Relaxed surfaces of Hf2Ni7 (C2/m)

Miller indices refer to the conventional cell with roughly a = 4.6 Å, b = 8.1 Å, c = 6.2 Å, beta = 106.1°. A slab's termination, or an adsorbate's site, needn't be the most stable one. Unless it was free, the lattice is the bulk crystal's, which may come from another functional.

A (001) slab (4 Hf and 14 Ni atoms), relaxed in r2SCAN:
18
Lattice="4.6169 0 0 2.3084 4.0624 0 0 0 25.0731" pbc="T T F"
Ni 2.88 1.366 7.539
Ni 5.189 2.696 7.539
Hf 0.578 0 7.968
Ni 2.862 0 9.538
Ni 4.056 2.008 9.55
Ni 1.748 2.054 9.55
Hf 0.607 0 11.181
Ni 2.886 1.341 11.609
Ni 5.195 2.722 11.609
Ni 1.167 1.341 13.464
Ni 3.476 2.722 13.464
Hf 3.447 0 13.892
Ni 1.191 0 15.535
Ni 4.614 2.008 15.523
Ni 2.306 2.054 15.523
Hf 3.476 0 17.105
Ni 1.173 1.366 17.534
Ni 3.482 2.696 17.534

A (001) slab with S added as an adsorbate (12 Hf, 42 Ni and 1 S atoms), relaxed in r2SCAN with the first 27 atoms held:
55
Lattice="6.9253 4.0624 0 -6.9253 4.0624 0 0 0 25.0731" pbc="T T F"
Ni -1.737 1.366 6.289
Ni -4.045 2.696 6.289
Ni 0.572 2.696 6.289
Ni -4.045 5.429 6.289
Ni 0.572 5.429 6.289
Ni -1.737 6.759 6.289
Hf -6.347 4.062 6.718
Hf -1.73 4.062 6.718
Hf 2.886 4.062 6.718
Ni -0.561 2.008 8.3
Ni -2.869 2.054 8.3
Ni 1.748 2.054 8.3
Ni -4.063 4.062 8.288
Ni 0.554 4.062 8.288
Ni 5.171 4.062 8.288
Ni -2.869 6.07 8.3
Ni -0.561 6.117 8.3
Ni 1.748 6.07 8.3
Hf -6.319 4.062 9.931
Hf -1.702 4.062 9.931
Hf 2.915 4.062 9.931
Ni -1.73 1.341 10.359
Ni -4.039 2.722 10.359
Ni 0.578 2.722 10.359
Ni -4.039 5.403 10.359
Ni 0.578 5.403 10.359
Ni -1.73 6.784 10.359
Ni 1.159 1.336 12.22
Ni -1.146 2.721 12.209
Ni 3.481 2.721 12.22
Ni -1.146 5.395 12.215
Ni 3.478 5.406 12.207
Ni 1.172 6.782 12.215
Hf 1.141 4.057 12.631
Hf 5.759 4.052 12.638
Hf -3.48 4.067 12.663
Ni -2.307 2.047 14.258
Ni -0.007 1.992 14.269
Ni 2.304 2.058 14.264
Ni -5.722 4.06 14.296
Ni -1.106 4.059 14.274
Ni 3.513 4.061 14.28
Ni -2.314 6.059 14.288
Ni -0.007 6.128 14.261
Ni 2.305 6.061 14.264
Hf 1.161 4.077 15.844
Hf -3.445 4.051 15.919
Hf 5.784 4.062 15.857
Ni 1.119 1.395 16.324
Ni -1.139 2.687 16.268
Ni 3.479 2.753 16.323
Ni -1.082 5.408 16.279
Ni 3.497 5.418 16.269
Ni 1.16 6.708 16.28
S -4.241 5.468 17.813
